Relaxed structures: Nb15Rh

In Nb15Rh, one Nb atom in 30 (site 4 of 4) was replaced by Sc, Zr or Ta. All runs used one cell of 32 atoms, in which the atoms and the lattice relaxed.

Nb15Rh (Pm-3m), relaxed in r2SCAN:
{"group": "Pm-3m", "cell": {"a": 6.56}, "sites": [["Nb", "1a", 0, 0, 0], ["Nb", "3c", 0, 0.5, 0.5], ["Nb", "3d", 0, 0, 0.5], ["Nb", "8g", 0.2513, 0.2513, 0.2513], ["Rh", "1b", 0.5, 0.5, 0.5]]}

Nb15Rh (Pm-3m), relaxed in PBEsol:
{"group": "Pm-3m", "cell": {"a": 6.503}, "sites": [["Nb", "1a", 0, 0, 0], ["Nb", "3c", 0, 0.5, 0.5], ["Nb", "3d", 0, 0, 0.5], ["Nb", "8g", 0.251, 0.251, 0.251], ["Rh", "1b", 0.5, 0.5, 0.5]]}

Sc substituting for Nb (site 4 of 4) in Nb15Rh (Pm-3m), 1 in 30, relaxed in r2SCAN:
{"group": "R3m", "cell": {"a": 9.335, "c": 22.592}, "sites": [["Nb", "3a", 0, 0, 0.0001], ["Nb", "3a", 0, 0, 0.373], ["Nb", "3a", 0, 0, 0.4999], ["Nb", "3a", 0, 0, 0.6255], ["Nb", "3a", 0, 0, 0.8752], ["Nb", "9b", 0.0016, 0.5008, 0.3752], ["Nb", "9b", 0.0028, 0.5014, 0.8749], ["Nb", "9b", 0.0087, 0.5044, 0.5], ["Nb", "9b", 0.1668, 0.3336, 0.9578], ["Nb", "9b", 0.1669, 0.3338, 0.4576], ["Nb", "9b", 0.1671, 0.3342, 0.5835], ["Nb", "9b", 0.1672, 0.3345, 0.333], ["Nb", "9b", 0.1695, 0.3389, 0.083], ["Rh", "3a", 0, 0, 0.2512], ["Rh", "3a", 0, 0, 0.749], ["Sc", "3a", 0, 0, 0.1308]]}

Sc substituting for Nb (site 4 of 4) in Nb15Rh (Pm-3m), 1 in 30, relaxed in PBEsol:
{"group": "R3m", "cell": {"a": 9.246, "c": 22.405}, "sites": [["Nb", "3a", 0, 0, 0.0001], ["Nb", "3a", 0, 0, 0.3736], ["Nb", "3a", 0, 0, 0.5], ["Nb", "3a", 0, 0, 0.6253], ["Nb", "3a", 0, 0, 0.8751], ["Nb", "9b", 0.001, 0.5005, 0.3751], ["Nb", "9b", 0.0024, 0.5012, 0.8748], ["Nb", "9b", 0.0079, 0.504, 0.5001], ["Nb", "9b", 0.1668, 0.3335, 0.9578], ["Nb", "9b", 0.1669, 0.3338, 0.5835], ["Nb", "9b", 0.1669, 0.3338, 0.4578], ["Nb", "9b", 0.1672, 0.3344, 0.3331], ["Nb", "9b", 0.1693, 0.3385, 0.0828], ["Rh", "3a", 0, 0, 0.2513], ["Rh", "3a", 0, 0, 0.7491], ["Sc", "3a", 0, 0, 0.1301]]}

Zr substituting for Nb (site 4 of 4) in Nb15Rh (Pm-3m), 1 in 30, relaxed in r2SCAN:
{"group": "R3m", "cell": {"a": 9.319, "c": 22.692}, "sites": [["Nb", "3a", 0, 0, 0.374], ["Nb", "3a", 0, 0, 0.5004], ["Nb", "3a", 0, 0, 0.6257], ["Nb", "3a", 0, 0, 0.8744], ["Nb", "3a", 0, 0, 0.9994], ["Nb", "9b", 0.0004, 0.5002, 0.2503], ["Nb", "9b", 0.001, 0.5005, 0.8752], ["Nb", "9b", 0.0015, 0.5008, 0.3751], ["Nb", "9b", 0.0069, 0.5035, 0.5002], ["Nb", "9b", 0.167, 0.334, 0.3331], ["Nb", "9b", 0.1672, 0.3344, 0.9578], ["Nb", "9b", 0.1673, 0.3346, 0.4579], ["Nb", "9b", 0.1696, 0.3392, 0.0828], ["Rh", "3a", 0, 0, 0.2512], ["Rh", "3a", 0, 0, 0.7491], ["Zr", "3a", 0, 0, 0.1284]]}

Zr substituting for Nb (site 4 of 4) in Nb15Rh (Pm-3m), 1 in 30, relaxed in PBEsol:
{"group": "R3m", "cell": {"a": 9.232, "c": 22.501}, "sites": [["Nb", "3a", 0, 0, 0.3744], ["Nb", "3a", 0, 0, 0.5004], ["Nb", "3a", 0, 0, 0.6255], ["Nb", "3a", 0, 0, 0.8745], ["Nb", "3a", 0, 0, 0.9994], ["Nb", "9b", 0.0005, 0.5002, 0.2503], ["Nb", "9b", 0.0006, 0.5003, 0.8752], ["Nb", "9b", 0.0013, 0.5006, 0.375], ["Nb", "9b", 0.0061, 0.503, 0.5002], ["Nb", "9b", 0.167, 0.334, 0.3332], ["Nb", "9b", 0.1671, 0.3342, 0.9579], ["Nb", "9b", 0.1672, 0.3345, 0.458], ["Nb", "9b", 0.1691, 0.3383, 0.0827], ["Rh", "3a", 0, 0, 0.2513], ["Rh", "3a", 0, 0, 0.7492], ["Zr", "3a", 0, 0, 0.1278]]}

Ta substituting for Nb (site 4 of 4) in Nb15Rh (Pm-3m), 1 in 30, relaxed in r2SCAN:
{"group": "R3m", "cell": {"a": 9.283, "c": 22.698}, "sites": [["Nb", "3a", 0, 0, 0.0003], ["Nb", "3a", 0, 0, 0.3743], ["Nb", "3a", 0, 0, 0.5001], ["Nb", "3a", 0, 0, 0.6257], ["Nb", "3a", 0, 0, 0.8744], ["Nb", "9b", 0.0002, 0.5001, 0.2502], ["Nb", "9b", 0.0002, 0.5001, 0.3756], ["Nb", "9b", 0.0014, 0.5007, 0.5], ["Nb", "9b", 0.0027, 0.5013, 0.8748], ["Nb", "9b", 0.1668, 0.3335, 0.3332], ["Nb", "9b", 0.1671, 0.3343, 0.0833], ["Nb", "9b", 0.1674, 0.3348, 0.9581], ["Nb", "9b", 0.1675, 0.335, 0.458], ["Rh", "3a", 0, 0, 0.2494], ["Rh", "3a", 0, 0, 0.7497], ["Ta", "3a", 0, 0, 0.1264]]}

Ta substituting for Nb (site 4 of 4) in Nb15Rh (Pm-3m), 1 in 30, relaxed in PBEsol:
{"group": "R3m", "cell": {"a": 9.208, "c": 22.474}, "sites": [["Nb", "3a", 0, 0, 0.0002], ["Nb", "3a", 0, 0, 0.3745], ["Nb", "3a", 0, 0, 0.5001], ["Nb", "3a", 0, 0, 0.6255], ["Nb", "3a", 0, 0, 0.8745], ["Nb", "9b", 0.0002, 0.5001, 0.3755], ["Nb", "9b", 0.0002, 0.5001, 0.2502], ["Nb", "9b", 0.0013, 0.5007, 0.5001], ["Nb", "9b", 0.0022, 0.5011, 0.8749], ["Nb", "9b", 0.1668, 0.3335, 0.3332], ["Nb", "9b", 0.1671, 0.3341, 0.0833], ["Nb", "9b", 0.1673, 0.3346, 0.9581], ["Nb", "9b", 0.1674, 0.3347, 0.4581], ["Rh", "3a", 0, 0, 0.2496], ["Rh", "3a", 0, 0, 0.7497], ["Ta", "3a", 0, 0, 0.1262]]}
